Lu3Zn4Si2 (P-62m)

This crystal was built from Sc3Zn4Si2 (P-62m; itself a constructed crystal) by replacing Sc by Lu.

Structure relaxed by r2SCAN in our DFT code. Relaxed separately: the hybrid HSE06 (our DFT code), PBEsol (our DFT code) and the machine-learned potential PET-OMAD-S.

Computing times, on virtual CPUs of a shared AMD EPYC server
Method | k-points | One run
r2SCAN (our DFT code) | 6×6×8 | 58 s on 1 CPU
PBEsol (our DFT code) | 6×6×8 | 46 s on 1 CPU
r2SCAN+SOC (our DFT code) | 6×6×8 | 90 s on 2 CPUs
OFR2 (VASP) | 6×6×8 | not given
HSEsol+SOC (our DFT code) | 6×6×8 | 5.8 min on 16 CPUs
HSE06 (our DFT code) | 6×6×8 | 66 s on 8 CPUs
PET-OMAD-S | n/a | under 1 s on 1 CPU
One run is the wall time to compute the 9-atom cell from scratch, at fixed geometry with those k-points, plus any analysis of its bands, orbitals and charges, which differs between methods.

HSE06 tends to make a metal's bands too wide and its moments too large, so a GGA is often nearer to measurement. The density of states is a broadened average over interpolated bands, and can be 20% or more from the value at the Fermi level itself.

Hexagonal, P-62m (No. 189), with a = 6.613 Å, c = 4.193 Å
Si 2d (1/3, 2/3, 1/2)
Lu 3f (0, 0.5712, 0)
Zn 1a (0, 0, 0), 3g (0, 0.2413, 1/2)

Property | Method and value
Formation energy (eV/atom) | r2SCAN gives −0.594, HSE06 gives −0.579, PBEsol gives −0.579, PET-OMAD-S gives −0.582
Volume per atom (Å³) | r2SCAN gives 17.64, HSE06 gives 18.19, PBEsol gives 17.24, PET-OMAD-S gives 17.44
Bulk modulus (GPa) | r2SCAN gives 96, HSE06 gives 88, PBEsol gives 98, PET-OMAD-S gives 92
Density of states at E_F (states/eV per atom) | r2SCAN gives 0.33, HSE06 gives 0.30, PBEsol gives 0.34
Shear modulus (GPa) | r2SCAN gives 71, HSE06 gives 69, PBEsol gives 71, PET-OMAD-S gives 58
Debye temperature from elasticity (K) | r2SCAN gives 358, HSE06 gives 354, PBEsol gives 357, PET-OMAD-S gives 324
Highest phonon at Γ (cm⁻¹) | HSE06 gives 308, PBEsol gives 320, PET-OMAD-S gives 293

It has no band gap in r2SCAN. It has none in HSEsol+SOC or HSE06 either.

At 0 K, PBEsol finds no imaginary vibration at the zone centre.